Relaxed surfaces of SrZnSnSe4 (Fdd2)

Miller indices refer to the conventional cell with roughly a = 21.8 Å, b = 21.9 Å, c = 13.1 Å. A slab's termination, or an adsorbate's site, needn't be the most stable one. Unless it was free, the lattice is the bulk crystal's, which may come from another functional.

A (110) slab (64 Se, 16 Sn, 16 Sr and 16 Zn atoms), relaxed in r2SCAN+rVV10 with the first 40 atoms held:
112
Lattice="13.0147 0 0 0 15.4813 0 0 0 29.9993" pbc="T T F"
Zn 6.04 6.91 12.206
Sn 3.225 15.296 12.843
Sn 9.744 15.308 12.9
Sr 3.219 3.89 12.993
Zn 12.972 7.677 12.977
Sr 12.98 11.664 13.026
Zn 6.464 0.061 13.118
Sr 9.727 3.848 13.102
Sr 6.473 11.555 13.069
Sn 3.236 7.911 13.195
Sn 9.732 7.923 13.251
Zn 12.548 0.828 13.889
Se 1.822 1.332 14.351
Se 8.187 1.278 14.36
Se 4.892 6.365 14.357
Se 11.402 6.409 14.436
Se 1.445 9.155 14.434
Se 4.873 14.094 14.365
Se 11.413 14.154 14.44
Se 8.04 9.216 14.559
Se 11.294 2.357 15.441
Se 4.699 2.481 15.501
Se 1.62 5.186 15.532
Se 8.145 12.918 15.544
Se 8.16 5.26 15.593
Se 4.933 10.295 15.638
Se 11.583 10.305 15.584
Se 1.641 12.997 15.588
Zn 9.294 10.767 16.088
Sn 6.49 3.72 16.746
Sn 12.986 3.664 16.734
Sr 0.025 7.738 16.918
Sr 6.422 7.738 16.918
Zn 3.211 11.537 16.855
Sr 3.279 15.478 16.918
Sr 9.675 15.478 16.918
Zn 3.211 3.938 16.98
Sn 6.49 11.755 17.09
Sn 12.986 11.812 17.101
Zn 9.294 4.708 17.747
Se 5.03 9.615 7.523
Se 10.986 10.272 7.687
Se 7.822 12.972 7.744
Se 11.66 2.54 7.805
Se 5.178 2.557 7.786
Se 1.91 5.337 7.785
Se 8.415 5.351 7.785
Se 1.363 13.153 7.818
Sn 6.267 11.26 8.847
Zn 3.368 3.71 8.902
Sn 12.767 11.528 8.926
Zn 9.946 3.817 9.031
Sn 0.166 4.076 9.136
Sn 6.718 4.063 9.126
Zn 9.491 11.779 9.107
Sr 9.715 7.849 9.338
Sr 3.236 7.889 9.283
Sr 6.496 15.451 9.313
Sr 12.909 0.057 9.392
Zn 2.602 12.533 9.877
Se 1.783 2.526 10.4
Se 8.281 2.517 10.415
Se 1.481 10.349 10.422
Se 4.921 12.855 10.399
Se 11.256 12.976 10.422
Se 4.925 5.311 10.485
Se 11.399 5.293 10.482
Se 8.038 10.281 10.481
Se 1.479 14.016 11.599
Se 4.898 1.345 11.683
Se 1.707 6.462 11.735
Se 4.922 9.063 11.682
Se 11.381 9.14 11.749
Se 7.937 14.055 11.684
Se 11.387 1.423 11.774
Se 8.331 6.372 11.763
Se 1.639 2.456 18.215
Se 4.948 5.195 18.181
Se 11.593 5.191 18.246
Se 8.147 10.165 18.205
Se 8.157 2.566 18.282
Se 1.624 10.273 18.281
Se 4.686 13.003 18.309
Se 11.24 13.108 18.334
Se 4.781 1.282 19.465
Se 11.266 1.289 19.546
Se 1.655 6.346 19.49
Se 8.165 6.276 19.479
Se 11.544 9.069 19.532
Se 8.02 14.145 19.515
Se 5.026 9.108 19.579
Se 1.665 14.203 19.595
Zn 12.358 14.573 20.076
Sr 9.688 11.568 20.538
Sr 6.334 3.729 20.629
Sr 0.1 3.755 20.674
Sr 3.215 11.62 20.686
Sn 9.977 7.519 20.819
Sn 3.417 7.568 20.855
Zn 6.252 15.294 20.861
Sn 9.521 0.116 21.027
Zn 0.189 7.804 20.955
Zn 6.623 7.894 21.036
Sn 3.028 0.314 21.123
Se 8.439 9.043 22.144
Se 11.113 13.952 22.134
Se 5.165 6.284 22.177
Se 11.673 6.25 22.18
Se 1.893 9.084 22.198
Se 4.592 14.094 22.227
Se 7.719 1.342 22.272
Se 1.858 2.008 22.444

A (010) slab (32 Se, 8 Sn, 8 Sr and 8 Zn atoms), relaxed in r2SCAN+rVV10 with the first 32 atoms held:
56
Lattice="12.7368 0 0 -6.0874 11.1879 0 0 0 30.0744" pbc="T T F"
Sr 0.013 0.022 12.301
Sr 7.967 2.795 12.325
Sr 3.281 5.52 12.301
Sr -1.353 8.334 12.277
Se 6.44 5.525 12.925
Se -2.978 11.021 13.055
Se 9.634 0.179 13.172
Se 0.188 5.627 13.204
Zn 2.403 9.384 13.856
Sn 4.022 1.375 14.811
Sn 7.313 6.975 14.763
Zn -0.708 4.155 14.943
Se -2.925 7.408 14.989
Se 3.468 7.431 14.99
Se 0.177 9.37 14.992
Se 6.526 9.385 14.995
Se 0.118 1.814 15.085
Se 6.512 1.837 15.085
Se 3.221 3.776 15.082
Se 9.57 3.791 15.079
Zn -3.752 9.749 15.131
Sn 10.356 1.381 15.311
Sn 0.978 6.969 15.263
Zn 5.446 3.79 16.218
Se 3.232 0.033 16.87
Se 6.591 5.772 16.902
Se 0.066 5.427 17.019
Se 3.396 11.119 17.15
Sr 4.923 8.389 17.75
Sr 1.691 2.74 17.797
Sr -3.031 5.616 17.773
Sr 0.237 11.114 17.773
Se -1.475 2.965 7.814
Se 1.972 8.575 7.809
Zn 1.024 7.02 9.314
Zn 10.444 1.546 9.564
Se 7.953 1.143 9.739
Sn -0.644 4.301 9.719
Se 1.894 4.741 9.687
Se -1.401 6.76 9.67
Sn 2.745 9.944 9.722
Se 5.249 10.381 9.723
Se 1.839 8.409 11.634
Se -1.517 2.842 11.654
Se 4.883 2.815 18.441
Se -4.56 8.436 18.42
Se 4.909 6.737 20.335
Se 1.643 1.166 20.404
Sn 5.789 4.35 20.353
Se 8.293 4.787 20.351
Sn -3.687 9.894 20.355
Se -1.15 10.335 20.388
Zn 7.4 7.14 20.51
Zn 4.067 1.426 20.76
Se 5.016 2.981 22.265
Se -4.518 8.559 22.261

A (110) slab (64 Se, 16 Sn, 16 Sr and 16 Zn atoms), relaxed in r2SCAN+rVV10 with the first 48 atoms held:
112
Lattice="13.0147 0 0 0 15.4813 0 0 0 30.8211" pbc="T T F"
Zn 6.04 6.91 12.146
Sn 3.225 15.296 12.783
Sn 9.744 15.308 12.84
Sr 3.219 3.89 12.933
Zn 12.972 7.677 12.916
Sr 9.727 3.848 13.042
Sr 6.473 11.555 13.008
Sr 12.98 11.664 12.966
Zn 6.464 0.061 13.058
Sn 3.236 7.911 13.134
Sn 9.732 7.923 13.191
Zn 12.548 0.828 13.828
Se 1.822 1.332 14.291
Se 8.187 1.278 14.3
Se 4.892 6.365 14.297
Se 4.873 14.094 14.305
Se 11.402 6.409 14.376
Se 1.445 9.155 14.374
Se 11.413 14.154 14.379
Se 8.04 9.216 14.498
Se 11.294 2.357 15.38
Se 4.699 2.481 15.441
Se 1.62 5.186 15.472
Se 8.16 5.26 15.532
Se 11.583 10.305 15.524
Se 8.145 12.918 15.484
Se 1.641 12.997 15.528
Se 4.933 10.295 15.578
Zn 9.294 10.767 16.028
Sn 6.49 3.72 16.685
Sn 12.986 3.664 16.674
Zn 3.211 11.537 16.795
Zn 3.211 3.938 16.92
Sr 0.025 7.738 16.857
Sr 6.422 7.738 16.857
Sr 3.279 15.478 16.857
Sr 9.675 15.478 16.857
Sn 6.49 11.755 17.03
Sn 12.986 11.812 17.041
Zn 9.294 4.708 17.687
Se 4.933 5.18 18.137
Se 1.641 2.478 18.187
Se 8.145 2.557 18.231
Se 11.583 5.171 18.191
Se 8.16 10.215 18.182
Se 1.62 10.289 18.243
Se 4.699 12.994 18.274
Se 11.294 13.119 18.334
Se 10.993 10.282 7.635
Se 11.629 2.544 7.743
Se 5.168 2.565 7.707
Se 1.886 5.321 7.722
Se 8.391 5.396 7.744
Se 7.891 13.102 7.737
Se 1.367 13.158 7.783
Sn 6.166 11.254 8.579
Zn 3.357 3.68 8.841
Sn 12.761 11.532 8.883
Zn 9.926 3.841 8.973
Sn 0.138 4.054 9.086
Sn 6.708 4.057 9.056
Zn 9.424 11.786 9.075
Sr 12.86 0.034 9.34
Sr 9.712 7.918 9.318
Sr 6.487 15.406 9.262
Sr 3.028 7.73 9.371
Zn 2.637 12.612 9.861
Se 1.771 2.515 10.333
Se 1.529 10.348 10.326
Se 8.273 2.534 10.353
Se 4.909 5.313 10.416
Se 11.393 5.305 10.42
Se 7.977 10.268 10.379
Se 4.946 12.899 10.362
Se 11.264 12.946 10.406
Se 4.893 1.368 11.639
Se 4.899 9.037 11.558
Se 1.441 14.037 11.564
Se 7.939 14.05 11.636
Se 11.382 1.434 11.716
Se 1.676 6.402 11.728
Se 8.331 6.371 11.705
Se 11.401 9.138 11.701
Se 8.069 6.241 19.279
Se 4.793 1.334 19.401
Se 4.993 9.064 19.435
Se 11.283 1.277 19.455
Se 1.618 6.305 19.515
Se 11.407 9.016 19.49
Se 8.017 14.188 19.476
Se 1.715 14.215 19.586
Zn 12.415 14.587 20.058
Zn 12.729 7.291 20.545
Sr 9.659 11.663 20.52
Sr 0.006 3.627 20.639
Sr 6.366 3.787 20.573
Sn 9.645 7.559 20.73
Sr 3.421 11.654 20.721
Sn 3.493 7.501 20.756
Zn 6.269 15.383 20.826
Sn 9.534 0.153 20.969
Sn 3.06 0.368 21.08
Zn 6.099 8.637 21.739
Se 11.322 6.136 22.073
Se 5.211 6.299 22.14
Se 11.13 14.014 22.105
Se 7.772 1.422 22.217
Se 8.395 9.212 22.188
Se 4.644 14.212 22.226
Se 1.866 2.054 22.401
Se 2.466 9.167 22.464
Se 4.573 10.059 23.132

A (210) slab (96 Se, 24 Sn, 24 Sr and 24 Zn atoms), relaxed in r2SCAN+rVV10 with the first 84 atoms held:
168
Lattice="13.0147 0 0 -6.5073 24.4753 0 0 0 31.1161" pbc="T T F"
Zn 9.718 11.102 11.923
Sn -3.283 23.491 12.021
Sn 3.236 23.462 11.971
Zn 2.787 12.075 12.407
Se 1.638 4.48 12.616
Se 8.148 4.569 12.634
Se 4.895 16.732 12.596
Se -1.574 12.665 12.685
Se 5.076 12.673 12.739
Se -1.616 16.799 12.657
Se 7.952 0.559 12.753
Se 1.532 0.656 12.853
Sr 3.168 7.343 13.11
Sr 9.786 7.343 13.11
Sr 3.219 19.584 13.051
Sr -3.288 19.578 13.168
Se 1.532 14.031 13.367
Se 5.076 2.013 13.481
Se 11.441 2.022 13.535
Se 7.952 14.127 13.466
Se 8.148 10.118 13.586
Se 1.638 10.206 13.603
Se -1.613 22.43 13.624
Se 4.892 22.363 13.563
Zn 2.787 2.612 13.813
Sn -3.271 15.699 14.249
Sn 3.225 15.671 14.199
Zn 9.718 3.585 14.297
Sn 6.478 3.923 14.444
Zn 6.464 15.991 14.381
Sn -0.017 3.866 14.451
Zn -0.467 16.962 14.87
Se 4.906 9.383 15.042
Se -1.634 9.464 15.093
Se 1.822 17.586 15.149
Se 1.62 21.616 15.05
Se -4.855 21.706 15.085
Se 11.206 5.435 15.24
Se 8.187 17.538 15.175
Se 4.786 5.572 15.257
Sr -0.034 12.283 15.521
Sr 6.533 0 15.558
Sr 12.929 0 15.558
Sr 6.473 12.193 15.595
Se 1.68 6.937 15.941
Se -1.721 18.903 15.859
Se 4.699 19.041 15.876
Se 1.652 2.769 16.031
Se 8.329 6.889 15.967
Se 4.873 15.011 16.023
Se 8.127 2.859 16.066
Se -1.601 15.092 16.074
Zn 6.04 7.513 16.246
Zn -0.043 8.484 16.735
Sn -0.029 20.552 16.672
Sn 6.49 20.61 16.665
Zn 3.211 20.89 16.819
Sn 3.236 8.776 16.867
Sn 9.732 8.804 16.917
Zn -3.721 21.864 17.303
Se 4.895 2.045 17.492
Se 8.145 14.269 17.513
Se 1.641 14.358 17.53
Se 11.399 2.112 17.553
Se 1.445 10.348 17.65
Se -1.432 22.462 17.635
Se 4.933 22.454 17.581
Se 8.04 10.445 17.749
Sr 3.219 4.897 17.948
Sr -3.339 17.132 18.006
Sr 3.279 17.132 18.006
Sr 9.727 4.891 18.065
Se -4.975 23.819 18.263
Se -1.432 11.802 18.377
Se 4.933 11.81 18.431
Se 1.445 23.916 18.363
Se -1.613 7.744 18.52
Se 4.892 7.677 18.459
Se 1.641 19.906 18.482
Se -4.869 19.995 18.5
Zn 9.294 12.4 18.709
Sn 3.225 0.984 19.095
Sn 9.744 1.013 19.145
Zn 3.211 13.374 19.193
Se 11.201 6.439 7.537
Se -4.65 19.129 7.622
Se 1.933 19.09 7.729
Se 4.544 7.009 7.796
Se 1.359 4.092 8.534
Se 8.369 3.457 8.585
Se 5.138 16.482 8.569
Se -1.339 16.575 8.588
Sr 3.316 21.637 8.626
Sr 2.95 9.461 8.798
Sn 9.546 5.546 9.209
Zn -0.297 5.909 9.28
Zn 3.383 17.931 9.348
Zn -3.059 18.274 9.279
Sn 6.768 18.311 9.299
Sn 3.02 5.744 9.395
Sn 0.131 18.449 9.457
Zn 5.958 7.088 9.882
Se 8.071 11.94 10.135
Se 4.903 23.968 10.077
Se 8.251 7.562 10.163
Se 1.575 11.956 10.164
Se -1.646 24.314 10.235
Se -1.609 20.056 10.256
Se 1.394 7.51 10.374
Se 5.024 19.932 10.376
Sr 6.488 2.615 10.735
Sr -0.162 2.553 10.815
Sr -0.086 14.799 10.841
Sr 6.595 14.758 10.806
Se -1.896 9.303 10.88
Se -4.624 21.576 11.007
Se 4.837 9.09 11.061
Se 1.787 17.382 11.124
Se 8.326 17.373 11.071
Se 1.64 21.639 11.088
Se 11.268 5.165 11.159
Se 4.796 5.259 11.16
Zn 6.147 22.173 11.435
Sn -0.082 10.746 11.786
Sn 6.535 10.805 11.754
Zn -0.119 23.265 11.822
Zn 6.522 1.385 19.245
Sn 6.425 13.733 19.328
Sn 0.027 13.672 19.365
Zn -0.538 2.227 19.823
Se 1.794 2.9 20.026
Se 1.792 7.038 19.969
Se -1.704 19.232 19.957
Se 4.726 19.309 19.974
Se 8.248 2.845 20.09
Se 8.378 7.172 20.097
Se -1.68 15.38 20.054
Se 4.608 15.169 20.238
Sr 0.067 9.689 20.321
Sr 6.448 9.705 20.257
Sr 6.292 21.939 20.304
Sr 0.064 21.854 20.377
Se 5.052 4.647 20.689
Se 7.903 16.977 20.731
Se 11.435 0.317 20.939
Se 11.435 4.361 20.889
Se 1.727 16.857 20.925
Se 4.86 0.347 20.97
Se 1.559 12.514 20.975
Se 8.084 12.525 20.952
Zn -0.553 17.392 21.23
Sn 0.221 5.954 21.672
Zn 3.484 6.406 21.673
Sn -3.487 18.744 21.715
Sn 6.754 6.216 21.82
Zn 6.205 18.567 21.831
Zn 9.918 6.349 21.93
Sn 3.018 18.851 21.923
Sr -3.567 15.026 22.319
Sr 3.568 2.832 22.449
Se 5.101 8.03 22.528
Se -1.247 7.816 22.571
Se -5.156 20.39 22.575
Se 1.731 20.849 22.607
Se -1.968 17.473 23.315
Se 2.005 5.288 23.368
Se 8.362 5.379 23.503
Se 4.706 17.972 23.568

A (100) slab (32 Se, 8 Sn, 8 Sr and 8 Zn atoms), relaxed in r2SCAN+rVV10 with the first 12 atoms held:
56
Lattice="12.7332 0 0 -6.082 11.1868 0 0 0 26.4026" pbc="T T F"
Se -4.517 8.372 12.35
Se 1.761 8.403 12.335
Se -1.492 2.763 12.359
Se 4.792 2.799 12.359
Sr 6.364 0.042 13.121
Sr -3.003 5.611 13.228
Sr 3.369 5.667 13.174
Sr 6.638 11.165 13.174
Se 3.14 0.009 13.99
Se 9.512 0.031 13.999
Se 0.17 5.547 13.99
Se 6.542 5.561 14.014
Sr 9.721 5.527 8.272
Sr 6.322 0.158 8.35
Se 4.815 2.791 8.451
Se -1.414 2.907 8.479
Se 8.252 8.2 8.468
Se 1.728 8.615 8.458
Se 1.45 0.804 10.324
Se 5.31 10.356 10.316
Zn 10.483 1.481 10.354
Zn 3.194 2.424 10.445
Sn 5.74 4.121 10.409
Se 2.073 4.64 10.365
Se 4.902 6.515 10.424
Zn 0.273 8.056 10.384
Sn -3.646 9.675 10.363
Sn -0.321 4.043 10.501
Zn 7.255 7.036 10.511
Sn 2.911 9.699 10.463
Se 8.068 0.958 10.56
Se 8.209 4.628 10.601
Se -1.421 6.382 10.586
Se -1.174 10.099 10.593
Se 3.068 3.808 15.713
Se 3.34 7.559 15.741
Se -0.069 1.793 15.798
Se 6.523 9.407 15.786
Sn 10.088 1.641 15.875
Zn 6.969 3.963 15.916
Zn 0.589 4.089 15.949
Sn 0.747 7.199 15.851
Zn -3.626 9.729 15.854
Sn 3.861 1.431 15.957
Se 6.37 1.66 15.979
Se 9.455 4.025 16.022
Sn 7.266 7.001 15.974
Se -2.968 7.412 15.974
Se 0.183 9.622 16.002
Zn 2.643 9.925 15.986
Se 2.989 0.004 17.875
Se 9.598 0.123 17.881
Se 6.513 5.547 17.917
Se 0.377 5.647 17.865
Sr 3.478 5.645 17.958
Sr 6.59 11.176 18.106
